Relaxed structures: P63/mmc Ti3Al(0001) on Fm-3m VN(100)

3 cells of Ti3Al(0001) on 10 of VN(100), with [11-20] along [011]; the film is strained by +1.0% and −2.8% in the plane and +0.5% along its normal. The learned potential PET-MAD placed the film on the substrate, for up to three pairs of terminations. DFT then relaxed up to 6 Å on each side of the interface, with the rest of the substrate held and the rest of the film rigid, and the same atoms of each slab alone.

The interface (15 Al, 60 N, 45 Ti and 60 V atoms), relaxed in r2SCAN+rVV10:
180
Lattice="-5.7975 0 0 -2.8987 -14.4937 0 0 0 35.84" pbc="T T F"
N -8.692 -14.491 6.959
N -5.793 -14.491 6.959
N -5.793 -11.592 6.959
N -2.894 -11.592 6.959
N -5.793 -8.693 6.959
N -2.894 -8.693 6.959
N -5.793 -5.794 6.959
N -2.894 -5.794 6.959
N -5.793 -2.896 6.959
N -2.894 -2.896 6.959
V -7.246 -13.043 7.208
V -4.348 -13.043 7.208
V -7.246 -10.145 7.208
V -4.348 -10.145 7.208
V -4.348 -7.246 7.208
V -1.449 -7.246 7.208
V -4.348 -4.347 7.208
V -1.449 -4.347 7.208
V -4.348 -1.448 7.208
V -1.449 -1.448 7.208
V -5.795 -11.599 9.009
V -2.897 -11.599 9.009
V -5.795 -8.7 9.009
V -2.897 -8.7 9.009
V -5.795 -5.801 9.009
V -2.897 -5.801 9.009
V -5.795 -2.902 9.009
V -2.897 -2.902 9.009
V -5.795 -0.004 9.009
V -2.897 -0.004 9.009
N -7.243 -13.047 9.12
N -4.344 -13.047 9.12
N -7.243 -10.148 9.12
N -4.344 -10.148 9.12
N -7.243 -7.249 9.12
N -4.344 -7.249 9.12
N -4.344 -4.351 9.12
N -1.445 -4.351 9.12
N -4.344 -1.452 9.12
N -1.445 -1.452 9.12
V -7.247 -13.044 11.155
V -4.348 -13.044 11.155
N -5.798 -11.595 11.155
N -2.899 -11.595 11.155
V -7.247 -10.146 11.155
V -4.348 -10.146 11.155
N -5.798 -8.696 11.155
N -2.899 -8.696 11.155
V -4.348 -7.247 11.155
V -1.449 -7.247 11.155
N -5.798 -5.798 11.155
N -2.899 -5.798 11.155
V -4.348 -4.348 11.155
V -1.449 -4.348 11.155
N -5.798 -2.899 11.155
N -2.899 -2.899 11.155
V -4.348 -1.449 11.155
V -1.449 -1.449 11.155
N -2.899 0 11.155
N 0 0 11.155
V -5.764 -14.298 13.098
V -5.747 -11.73 13.136
V -3.002 -11.611 13.12
V -5.98 -8.736 13.128
V -2.722 -8.701 13.1
V -5.65 -5.76 13.09
V -2.967 -5.675 13.109
V -2.933 -3.016 13.104
V -5.815 -2.646 13.117
V -5.793 -0.225 13.129
N -7.303 -13.055 13.237
N -4.256 -13.079 13.249
N -7.254 -10.27 13.224
N -4.357 -10.133 13.199
N -4.331 -7.281 13.171
N -1.437 -7.144 13.199
N -4.424 -4.269 13.224
N -1.405 -4.323 13.197
N -4.24 -1.425 13.233
N -1.572 -1.443 13.236
N -5.801 -14.446 15.191
N -5.804 -8.713 15.159
N -2.888 -8.653 15.155
V -7.221 -7.191 15.23
V -4.369 -7.231 15.201
N -5.785 -5.821 15.198
N -2.911 -5.771 15.191
N -2.903 -2.981 15.206
N -5.804 -2.879 15.217
N -0.008 -0.03 15.233
N -5.776 -11.572 15.299
V -4.247 -10.151 15.348
V -7.323 -10.148 15.332
V -4.418 -4.392 15.332
V -1.381 -4.409 15.286
V -4.259 -1.463 15.333
V -1.561 -1.457 15.334
V -7.245 -13.04 15.379
V -4.345 -13.046 15.432
N -2.898 -11.631 15.364
V -5.797 -8.463 17.082
V -2.905 -8.424 17.093
V -2.9 -5.875 17.14
V -2.898 -0.045 17.142
V -5.807 -5.882 17.187
V -2.886 -3.016 17.152
V -5.813 -2.757 17.172
V -5.804 -0.325 17.18
V -5.971 -11.604 17.317
N -4.324 -10.002 17.296
N -7.254 -9.945 17.318
N -7.299 -13.219 17.424
N -4.323 -13.132 17.405
V -2.707 -11.583 17.424
N -4.383 -4.394 17.362
N -1.418 -4.401 17.362
N -4.224 -1.531 17.464
N -1.585 -1.521 17.466
N -7.242 -7.302 18.054
N -4.357 -7.308 18.079
Ti -7.281 -9.296 19.224
Ti -4.311 -9.337 19.177
Ti -4.336 -13.547 19.317
Ti -7.261 -13.635 19.373
Ti -1.452 -4.351 19.361
Ti -4.351 -4.349 19.355
Ti -2.922 -1.695 19.418
Ti -5.799 -6.922 19.582
Al -2.915 -6.904 19.597
Al -5.814 -1.715 19.742
Al -5.809 -11.435 19.977
Ti -2.87 -11.479 20.12
Al -5.803 -8.48 21.832
Ti -2.911 -8.509 21.798
Ti -4.328 -6.056 21.847
Ti -1.49 -6.06 21.839
Al -2.908 -3.597 21.808
Ti -5.813 -13.282 21.924
Ti -5.807 -3.608 21.869
Ti -4.339 -1.251 21.925
Ti -1.486 -1.247 21.921
Al -2.912 -13.366 21.953
Ti -7.208 -10.877 22.106
Ti -4.401 -10.878 22.099
Ti -4.323 -14.051 24.223
Ti -7.293 -14.049 24.224
Al -5.807 -11.673 24.223
Ti -2.909 -11.665 24.223
Ti -7.221 -9.22 24.223
Ti -4.394 -9.217 24.224
Ti -5.808 -6.834 24.223
Al -2.909 -6.842 24.223
Ti -4.323 -4.389 24.223
Ti -1.495 -4.386 24.224
Al -5.807 -2.011 24.223
Ti -2.909 -2.003 24.223
Al -2.908 -13.287 26.517
Al -5.807 -8.456 26.517
Al -2.908 -3.625 26.517
Ti -5.805 -13.318 26.576
Ti -7.218 -10.909 26.567
Ti -4.396 -10.909 26.568
Ti -2.907 -8.487 26.576
Ti -4.32 -6.077 26.567
Ti -1.497 -6.077 26.568
Ti -5.805 -3.656 26.576
Ti -4.396 -1.246 26.568
Ti -1.421 -1.246 26.567
Ti -7.353 -14.024 28.814
Ti -4.271 -14.028 28.809
Ti -2.913 -11.724 28.805
Ti -7.17 -9.197 28.809
Ti -4.455 -9.193 28.814
Ti -5.812 -6.893 28.805
Ti -4.271 -4.365 28.809
Ti -1.556 -4.361 28.814
Ti -2.913 -2.062 28.805
Al -5.811 -11.669 28.911
Al -2.913 -6.838 28.911
Al -5.811 -2.006 28.911

The slab of Fm-3m VN(100) alone (60 N and 60 V atoms), relaxed in r2SCAN+rVV10:
120
Lattice="-5.7975 0 0 -2.8987 -14.4937 0 0 0 24" pbc="T T F"
N -8.692 -14.491 6.759
N -5.793 -14.491 6.759
N -5.793 -11.592 6.759
N -2.894 -11.592 6.759
N -5.793 -8.693 6.759
N -2.894 -8.693 6.759
N -5.793 -5.794 6.759
N -2.894 -5.794 6.759
N -5.793 -2.896 6.759
N -2.894 -2.896 6.759
V -7.246 -13.043 7.008
V -4.348 -13.043 7.008
V -7.246 -10.145 7.008
V -4.348 -10.145 7.008
V -4.348 -7.246 7.008
V -1.449 -7.246 7.008
V -4.348 -4.347 7.008
V -1.449 -4.347 7.008
V -4.348 -1.448 7.008
V -1.449 -1.448 7.008
V -5.795 -11.599 8.809
V -2.897 -11.599 8.809
V -5.795 -8.7 8.809
V -2.897 -8.7 8.809
V -5.795 -5.801 8.809
V -2.897 -5.801 8.809
V -5.795 -2.902 8.809
V -2.897 -2.902 8.809
V -5.795 -0.004 8.809
V -2.897 -0.004 8.809
N -7.243 -13.047 8.92
N -4.344 -13.047 8.92
N -7.243 -10.148 8.92
N -4.344 -10.148 8.92
N -7.243 -7.249 8.92
N -4.344 -7.249 8.92
N -4.344 -4.351 8.92
N -1.445 -4.351 8.92
N -4.344 -1.452 8.92
N -1.445 -1.452 8.92
V -7.247 -13.044 10.955
V -4.348 -13.044 10.955
N -5.798 -11.595 10.955
N -2.899 -11.595 10.955
V -7.247 -10.146 10.955
V -4.348 -10.146 10.955
N -5.798 -8.696 10.955
N -2.899 -8.696 10.955
V -4.348 -7.247 10.955
V -1.449 -7.247 10.955
N -5.798 -5.798 10.955
N -2.899 -5.798 10.955
V -4.348 -4.348 10.955
V -1.449 -4.348 10.955
N -5.798 -2.899 10.955
N -2.899 -2.899 10.955
V -4.348 -1.449 10.955
V -1.449 -1.449 10.955
N -2.899 0 10.955
N 0 0 10.955
N -7.245 -13.137 12.95
V -5.613 -8.705 12.889
V -3.076 -8.694 12.889
V -5.638 -2.891 12.909
V -3.042 -2.887 12.903
V -2.75 -0.021 12.905
V -0.152 -0.014 12.909
N -4.349 -12.985 13.021
V -5.919 -11.609 12.989
V -2.777 -11.615 12.965
N -4.34 -10.232 13.021
N -7.244 -10.073 12.951
N -7.24 -7.327 12.952
N -4.346 -7.167 13.02
V -5.914 -5.785 12.964
V -2.769 -5.789 12.99
N -4.338 -4.415 13.022
N -1.442 -4.261 12.95
N -1.443 -1.537 13.011
N -4.344 -1.368 13.011
V -7.253 -12.925 14.946
V -1.43 -4.474 14.947
N -8.658 -14.491 15.018
N -5.846 -14.485 15.01
N -5.747 -11.579 15.037
N -2.971 -11.603 15.034
V -7.281 -10.244 14.952
N -5.836 -8.723 14.995
N -2.853 -8.677 14.995
V -7.204 -7.159 14.952
N -5.717 -5.796 15.035
N -2.94 -5.819 15.037
N -5.83 -2.905 15.018
N -2.844 -2.914 15.011
V -4.361 -13.114 15.117
V -4.32 -10.07 15.138
V -4.372 -7.33 15.137
V -4.332 -4.282 15.117
V -4.33 -1.523 15.114
V -1.46 -1.383 15.116
V -5.738 -11.637 16.922
V -2.999 -11.605 16.928
V -5.707 -8.661 16.905
V -2.981 -8.739 16.905
V -5.684 -5.789 16.929
V -2.948 -5.764 16.92
V -5.716 -2.875 16.921
V -2.98 -2.861 16.92
V -2.816 -0.044 16.919
V -0.082 -0.035 16.921
N -7.255 -13.01 17.036
N -7.268 -10.151 17.048
N -7.219 -7.249 17.047
N -1.433 -4.389 17.036
N -1.447 -1.529 17.222
N -4.349 -1.378 17.222
N -4.354 -13.078 17.26
N -4.378 -10.159 17.262
N -4.311 -7.241 17.261
N -4.333 -4.321 17.261

The strained slab of P63/mmc Ti3Al(0001) alone (15 Al and 45 Ti atoms), relaxed in r2SCAN+rVV10:
60
Lattice="-5.7975 0 0 -2.8987 -14.4937 0 0 0 22.4" pbc="T T F"
Al -5.65 -11.835 6.521
Al -2.751 -7.004 6.521
Al -5.65 -2.173 6.521
Ti -7.171 -14.209 6.604
Ti -4.13 -14.21 6.604
Ti -7.029 -9.379 6.604
Ti -4.272 -9.378 6.604
Ti -4.13 -4.548 6.604
Ti -1.373 -4.547 6.604
Ti -2.75 -11.811 6.657
Ti -5.649 -6.979 6.657
Ti -2.75 -2.148 6.657
Ti -5.651 -13.503 8.842
Ti -2.752 -8.672 8.842
Ti -5.651 -3.841 8.842
Al -2.752 -13.458 8.892
Ti -7.048 -11.083 8.852
Ti -4.252 -11.082 8.853
Al -5.651 -8.627 8.892
Ti -4.149 -6.252 8.852
Ti -1.353 -6.251 8.853
Al -2.752 -3.795 8.892
Ti -4.252 -1.42 8.853
Ti -1.25 -1.421 8.852
Ti -7.135 -14.216 11.2
Ti -4.165 -14.219 11.2
Al -5.65 -11.841 11.199
Ti -2.751 -11.832 11.199
Ti -7.064 -9.387 11.2
Ti -4.236 -9.385 11.2
Ti -5.65 -7.001 11.199
Al -2.751 -7.009 11.199
Ti -4.165 -4.556 11.2
Ti -1.337 -4.553 11.2
Al -5.65 -2.178 11.199
Ti -2.751 -2.17 11.199
Al -2.751 -13.455 13.494
Ti -7.061 -11.076 13.543
Ti -4.238 -11.076 13.544
Al -5.649 -8.623 13.494
Ti -4.162 -6.245 13.543
Ti -1.339 -6.245 13.544
Al -2.751 -3.792 13.494
Ti -4.238 -1.414 13.544
Ti -1.263 -1.414 13.543
Ti -5.648 -13.486 13.553
Ti -2.749 -8.654 13.553
Ti -5.648 -3.823 13.553
Ti -7.196 -14.191 15.791
Ti -4.113 -14.195 15.785
Ti -2.755 -11.891 15.781
Ti -7.012 -9.364 15.785
Ti -4.297 -9.36 15.791
Ti -5.654 -7.06 15.781
Ti -4.113 -4.533 15.785
Ti -1.398 -4.529 15.791
Ti -2.755 -2.229 15.781
Al -5.654 -11.836 15.887
Al -2.755 -7.005 15.887
Al -5.654 -2.174 15.887
